Relaxed point defects in Ga3In2Na5O10 (I-4)

Each is one defect in a periodic cell, named by the atoms that it adds and removes. Nearby atoms may have rearranged, and its site needn't be the most stable one. Unless it was free, the lattice is the bulk crystal's, which may come from another functional.

One interstitial H atom (Ga18HIn12Na30O60, charge +1), loosely relaxed in r2SCAN+rVV10:
121
Lattice="0 11.8757 0 -11.8757 0 0 -5.9379 5.9379 11.4984" pbc="T T T"
In -4.736 2.373 0.045
Ga -11.864 11.877 0.02
Na -8.31 1.316 0.102
Na -3.292 10.507 0.177
O -5.58 10.667 0.641
O -10.428 0.813 0.877
O -11.118 3.912 0.913
O -0.72 7.932 0.939
O -7.911 5.556 0.974
O -3.946 6.31 0.975
O -1.34 11.089 1.001
O -8.622 8.724 1.104
O -6.336 1.719 1.178
O -3.216 3.173 1.18
Na -2.284 1.148 1.847
Ga -10.752 2.361 1.863
Na -11.848 5.923 1.927
Ga -8.274 7.084 1.945
Na -4.816 8.183 1.945
Ga -1.079 9.481 1.892
Na -9.573 10.724 1.852
Ga -3.572 4.814 1.99
Ga -5.952 12.008 2.018
Na -7.103 3.692 2.103
O -2.785 9.147 2.593
O -9.136 2.731 2.707
O -7.513 11.438 2.774
O -4.297 12.2 2.765
O -12.259 1.988 2.856
O -2.001 5.189 2.904
O -9.825 6.702 2.895
O -6.729 7.369 2.943
O -11.45 9.856 2.879
O -5.124 4.53 2.971
Na -4.636 2.397 3.728
Na -7.267 9.439 3.847
Na -11.871 11.859 3.822
In -8.304 13.079 3.811
In -13.086 3.557 3.876
Na -9.472 4.676 3.914
Ga -5.941 5.945 3.856
Na -2.433 7.21 3.883
In -10.672 8.276 3.91
In -3.527 10.614 3.861
O -5.235 9.861 4.701
O -6.645 13.855 4.744
O -7.344 5.113 4.754
O -4.532 6.739 4.765
O -13.831 11.447 4.843
O -9.869 12.239 4.806
O -11.49 4.338 4.917
O -12.301 7.518 4.902
O -2.73 2.718 4.993
O -9.171 9.097 5.057
Na -3.647 4.773 5.648
Ga -7.02 3.535 5.696
Na -8.297 7.043 5.66
Ga -4.885 8.319 5.681
Ga -11.913 5.928 5.779
Ga -9.514 10.75 5.837
Na -5.936 11.84 5.816
Ga -14.219 12.969 5.819
Na -10.715 14.163 5.805
Na -13.009 9.548 5.945
O -15.129 8.74 6.465
O -8.654 15.028 6.509
O -6.416 7.931 6.636
O -5.528 3.916 6.718
O -13.5 5.55 6.669
O -10.322 6.302 6.671
O -11.076 10.477 6.793
O -7.961 11.095 6.789
O -3.894 12.595 6.767
O -12.651 13.299 6.76
Na -10.601 8.369 7.536
Na -13.149 15.388 7.545
In -9.507 4.665 7.614
Na -6.02 5.937 7.617
In -14.34 7.198 7.577
Ga -11.868 11.893 7.681
In -4.686 14.222 7.736
In -7.204 9.444 7.769
Na -15.421 10.6 7.815
Na -8.336 13.108 7.775
O -12.664 8.033 8.434
O -15.924 6.385 8.589
O -13.292 11.116 8.587
O -10.455 12.666 8.609
O -11.15 15.767 8.598
O -7.973 5.488 8.699
O -5.571 10.219 8.748
O -6.311 13.441 8.727
O -8.741 8.609 8.883
O -15.053 15.083 8.887
Na -11.93 5.997 9.217
Ga -12.993 9.519 9.485
Na -9.571 10.709 9.486
Na -14.171 13.004 9.515
Ga -10.734 14.234 9.548
Ga -5.935 11.837 9.587
Na -7.055 15.462 9.626
Ga -15.506 16.766 9.573
Ga -8.379 6.979 9.699
Na -16.7 8.235 9.768
O -14.609 9.132 10.319
O -7.542 11.454 10.437
O -16.199 12.248 10.42
O -9.111 14.604 10.376
O -13.904 17.202 10.43
O -11.47 9.849 10.474
O -9.974 6.56 10.647
O -12.225 13.887 10.598
O -17.021 16.41 10.585
O -6.82 7.323 10.657
In -13.218 15.501 11.295
Na -16.544 14.279 11.394
Na -7.219 9.457 11.453
In -15.419 10.652 11.459
Na -11.863 11.836 11.465
In -8.286 13.058 11.476
H -11.138 17.219 11.453

One interstitial H atom (Ga18HIn12Na30O60, charge -1), loosely relaxed in r2SCAN+rVV10:
121
Lattice="0 11.8757 0 -11.8757 0 0 -5.9379 5.9379 11.4984" pbc="T T T"
Ga -11.856 0.007 0.015
In -4.985 2.332 0.029
In -7.151 9.534 0.026
Na -3.54 10.6 0.132
Na -8.222 1.307 0.171
O -10.418 0.804 0.892
O -11.122 3.916 0.858
O -0.725 7.937 0.891
O -1.397 11.051 0.883
O -7.927 5.543 0.977
O -3.968 6.375 1.032
O -3.347 3.168 1.091
O -8.681 8.668 1.122
O -5.551 10.273 1.077
O -6.289 1.701 1.616
Na -2.397 1.131 1.684
Ga -10.775 2.372 1.831
Ga -1.09 9.49 1.841
Na -9.555 10.717 1.796
Ga -3.612 4.793 1.93
Na -11.862 5.914 1.886
Ga -8.318 7.051 1.961
Na -4.806 8.277 2.074
Ga -5.885 11.815 2.059
Na -7.126 3.751 2.161
O -9.173 2.782 2.687
O -2.7 9.091 2.678
O -12.323 1.968 2.761
O -2.018 5.138 2.841
O -11.446 9.89 2.81
O -7.547 11.388 2.806
O -9.861 6.682 2.925
O -4.238 12.132 2.858
O -5.126 4.532 2.976
O -6.767 7.349 2.952
Na -4.731 2.342 3.587
In -8.237 13.112 3.687
In -13.131 3.51 3.847
Ga -5.944 5.942 3.842
Na -7.247 9.426 3.786
Na -11.871 11.871 3.834
Na -2.416 7.147 3.878
In -10.679 8.321 3.872
In -3.456 10.564 3.913
Na -9.515 4.676 3.964
O -7.368 5.107 4.707
O -4.529 6.73 4.739
O -5.223 9.832 4.688
O -9.83 12.314 4.75
O -12.29 7.513 4.848
O -6.674 13.861 4.813
O -2.781 2.665 4.947
O -11.539 4.299 4.89
O -13.788 11.401 4.947
O -9.166 9.131 5.025
Na -3.667 4.731 5.575
Na -8.273 7.061 5.601
Ga -7.047 3.563 5.702
Ga -11.913 5.922 5.732
Ga -4.879 8.299 5.668
Na -5.902 11.851 5.727
Ga -9.474 10.822 5.77
Ga -14.235 12.958 5.838
Na -10.696 14.169 5.858
Na -12.97 9.502 6.088
O -15.147 8.72 6.47
O -8.672 15.097 6.537
O -13.538 5.543 6.559
O -10.283 6.3 6.554
O -6.397 7.908 6.637
O -5.544 3.967 6.696
O -7.912 11.139 6.727
O -11.015 10.54 6.754
O -3.911 12.592 6.795
O -12.675 13.33 6.784
Na -10.508 8.389 7.442
In -14.307 7.177 7.567
Na -13.147 15.432 7.575
In -9.488 4.748 7.651
Na -5.959 5.951 7.688
In -7.162 9.485 7.703
Ga -11.866 11.902 7.686
Na -8.312 13.153 7.724
In -4.728 14.251 7.699
Na -15.379 10.583 7.837
O -12.624 8.169 8.14
O -10.431 12.737 8.537
O -15.843 6.369 8.643
O -13.263 11.085 8.575
O -11.142 15.84 8.585
O -7.93 5.553 8.696
O -5.563 10.26 8.737
O -8.679 8.652 8.809
O -6.326 13.492 8.754
O -15.081 15.101 8.807
Na -9.553 10.728 9.44
Na -14.18 13.038 9.44
Na -11.858 6.016 9.475
Ga -12.897 9.446 9.492
Ga -10.764 14.276 9.515
Ga -5.944 11.871 9.589
Ga -15.445 16.733 9.63
Ga -8.322 7.06 9.712
Na -16.658 8.25 9.743
Na -7.093 15.515 9.724
O -14.599 9.14 10.253
O -7.551 11.49 10.444
O -16.198 12.259 10.411
O -9.149 14.637 10.368
H -12.409 7.712 10.543
O -11.415 10.015 10.456
O -12.293 13.899 10.479
O -6.73 7.369 10.635
O -17.001 16.411 10.594
O -13.891 17.1 10.566
O -9.821 6.674 10.698
In -15.399 10.64 11.405
Na -16.539 14.279 11.367
Na -7.27 9.472 11.45
Na -11.881 11.92 11.469
In -8.337 13.092 11.472

One interstitial H atom (Ga18HIn12Na30O60, charge +1), loosely relaxed in HSE06:
121
Lattice="0 11.8757 0 -11.8757 0 0 -5.9379 5.9379 11.4984" pbc="T T T"
In -4.74 2.375 0.044
Ga -11.865 11.875 0.02
Na -8.313 1.306 0.093
Na -3.288 10.512 0.166
O -5.588 10.68 0.644
O -10.444 0.814 0.883
O -11.093 3.905 0.919
O -0.742 7.938 0.941
O -7.925 5.567 0.971
O -3.927 6.301 0.976
O -1.328 11.083 0.999
O -8.602 8.718 1.102
O -6.327 1.715 1.168
O -3.23 3.178 1.168
Na -2.286 1.148 1.853
Ga -10.747 2.358 1.865
Na -11.849 5.924 1.926
Ga -8.269 7.087 1.945
Na -4.807 8.174 1.949
Ga -1.084 9.483 1.889
Na -9.574 10.719 1.863
Ga -3.575 4.808 1.987
Ga -5.955 12.019 2.017
Na -7.106 3.692 2.095
O -2.778 9.163 2.602
O -9.141 2.713 2.717
O -7.502 11.456 2.779
O -4.314 12.192 2.771
O -12.25 2 2.856
O -2.009 5.166 2.899
O -9.817 6.725 2.889
O -6.729 7.356 2.939
O -11.463 9.838 2.878
O -5.121 4.547 2.965
Na -4.646 2.399 3.737
Na -11.874 11.855 3.826
In -8.305 13.074 3.811
In -13.083 3.555 3.875
Na -9.478 4.684 3.908
Ga -5.94 5.946 3.857
Na -2.427 7.201 3.88
In -10.672 8.279 3.907
Na -7.258 9.441 3.856
In -3.535 10.62 3.85
O -5.214 9.853 4.706
O -6.67 13.863 4.749
O -7.333 5.112 4.754
O -4.542 6.741 4.766
O -13.857 11.455 4.838
O -9.855 12.23 4.807
O -11.506 4.348 4.911
O -12.282 7.508 4.897
O -2.714 2.709 4.982
O -9.187 9.106 5.048
Ga -7.028 3.539 5.695
Na -3.643 4.769 5.653
Na -8.294 7.05 5.668
Ga -4.88 8.315 5.68
Ga -11.911 5.928 5.78
Ga -9.518 10.748 5.838
Na -5.938 11.843 5.819
Ga -14.22 12.971 5.818
Na -10.717 14.164 5.797
Na -13.014 9.549 5.937
O -15.135 8.718 6.475
O -8.653 15.049 6.517
O -6.402 7.949 6.638
O -5.538 3.899 6.712
O -13.489 5.56 6.672
O -10.33 6.291 6.678
O -11.074 10.49 6.791
O -7.971 11.078 6.787
O -3.891 12.615 6.763
O -12.657 13.283 6.756
Na -10.605 8.367 7.545
Na -13.144 15.384 7.549
In -9.508 4.67 7.62
Na -6.014 5.938 7.616
In -14.336 7.191 7.579
Ga -11.869 11.893 7.682
In -4.694 14.224 7.733
In -7.198 9.449 7.764
Na -15.42 10.605 7.807
Na -8.34 13.106 7.768
O -12.683 8.035 8.445
O -15.902 6.37 8.59
O -13.278 11.114 8.592
O -10.471 12.669 8.615
O -11.131 15.76 8.6
O -7.987 5.499 8.696
O -5.582 10.231 8.742
O -6.3 13.433 8.719
O -8.718 8.603 8.872
O -15.073 15.085 8.873
Na -11.93 5.993 9.215
Ga -12.996 9.521 9.485
Na -9.568 10.707 9.493
Na -14.175 13.002 9.523
Ga -10.731 14.234 9.549
Ga -5.936 11.839 9.585
Na -7.059 15.464 9.616
Ga -15.507 16.757 9.575
Ga -8.374 6.983 9.698
Na -16.693 8.236 9.758
O -14.601 9.15 10.331
O -7.531 11.469 10.442
O -16.212 12.236 10.428
O -9.119 14.587 10.386
O -13.91 17.17 10.434
O -11.477 9.832 10.469
O -9.967 6.587 10.642
O -12.215 13.905 10.6
O -17.019 16.423 10.582
O -6.82 7.309 10.654
In -13.207 15.499 11.311
Na -16.549 14.278 11.403
Na -7.208 9.458 11.458
In -15.417 10.658 11.459
Na -11.86 11.835 11.463
In -8.288 13.055 11.475
H -11.147 17.222 11.457

One interstitial H atom (Ga18HIn12Na30O60, charge -1), relaxed in HSE06:
121
Lattice="0 11.8757 0 -11.8757 0 0 -5.9379 5.9379 11.4984" pbc="T T T"
Ga -11.855 0.006 0.008
In -4.978 2.326 0.01
In -7.143 9.528 0.042
Na -8.219 1.299 0.147
Na -3.536 10.606 0.133
O -10.432 0.804 0.89
O -11.095 3.905 0.865
O -0.742 7.945 0.893
O -1.375 11.051 0.888
O -7.948 5.544 0.99
O -3.953 6.37 1.025
O -3.359 3.187 1.069
O -8.661 8.657 1.122
O -5.564 10.297 1.076
O -6.266 1.704 1.583
Na -2.408 1.143 1.673
Ga -10.769 2.364 1.831
Ga -1.086 9.494 1.84
Na -9.544 10.72 1.812
Ga -3.616 4.791 1.919
Na -11.861 5.916 1.883
Ga -8.315 7.051 1.969
Na -4.796 8.285 2.067
Ga -5.89 11.833 2.054
Na -7.125 3.731 2.151
O -9.179 2.747 2.703
O -2.684 9.11 2.688
O -12.311 1.986 2.763
O -2.025 5.121 2.827
O -11.447 9.871 2.809
O -7.53 11.407 2.832
O -9.855 6.698 2.924
O -6.766 7.34 2.946
O -4.254 12.136 2.852
O -5.125 4.559 2.962
Na -4.74 2.355 3.572
In -8.256 13.099 3.717
In -13.126 3.516 3.838
Ga -5.943 5.945 3.839
Na -7.24 9.429 3.808
Na -11.877 11.87 3.832
Na -2.415 7.142 3.872
In -10.687 8.315 3.872
In -3.467 10.577 3.89
Na -9.515 4.673 3.952
O -7.354 5.103 4.702
O -4.546 6.732 4.743
O -5.196 9.819 4.694
O -12.277 7.498 4.849
O -9.834 12.301 4.772
O -6.699 13.866 4.807
O -2.762 2.67 4.932
O -11.549 4.314 4.877
O -13.822 11.418 4.935
O -9.195 9.136 5.018
Na -3.658 4.738 5.59
Na -8.273 7.064 5.605
Ga -7.049 3.563 5.692
Ga -11.91 5.919 5.736
Ga -4.871 8.294 5.673
Na -5.909 11.85 5.718
Ga -9.491 10.81 5.78
Ga -14.239 12.971 5.83
Na -10.7 14.181 5.849
Na -12.987 9.517 6.079
O -15.16 8.689 6.496
O -8.662 15.107 6.538
O -13.511 5.554 6.59
O -10.295 6.288 6.571
O -6.391 7.927 6.633
O -5.553 3.946 6.688
O -7.93 11.111 6.722
O -11.023 10.554 6.763
O -3.911 12.621 6.78
O -12.678 13.322 6.769
Na -10.53 8.384 7.461
In -9.484 4.744 7.645
In -14.296 7.175 7.579
Na -13.135 15.425 7.594
Na -5.948 5.951 7.682
In -7.159 9.485 7.701
Ga -11.87 11.914 7.682
Na -8.319 13.138 7.715
In -4.735 14.251 7.698
Na -15.382 10.594 7.823
O -12.647 8.198 8.164
O -10.446 12.735 8.547
O -13.262 11.119 8.573
O -11.111 15.825 8.593
O -7.941 5.56 8.682
O -15.815 6.353 8.652
O -5.578 10.276 8.725
O -6.318 13.477 8.743
O -8.663 8.64 8.796
O -15.098 15.101 8.795
Na -11.85 5.983 9.495
Ga -12.91 9.485 9.48
Na -9.561 10.713 9.467
Na -14.18 13.046 9.459
Ga -10.756 14.268 9.523
Ga -5.946 11.871 9.589
Ga -15.446 16.719 9.634
Ga -8.311 7.06 9.701
Na -16.651 8.254 9.731
Na -7.1 15.515 9.715
O -14.591 9.167 10.259
O -16.214 12.249 10.426
O -9.155 14.618 10.385
H -12.394 7.666 10.534
O -11.437 10.001 10.459
O -7.541 11.5 10.453
O -12.274 13.913 10.494
O -6.723 7.352 10.618
O -17.005 16.423 10.584
O -13.901 17.06 10.573
O -9.79 6.686 10.7
In -15.4 10.647 11.41
Na -16.539 14.285 11.378
Na -7.26 9.468 11.457
Na -11.886 11.91 11.474
In -8.332 13.087 11.474
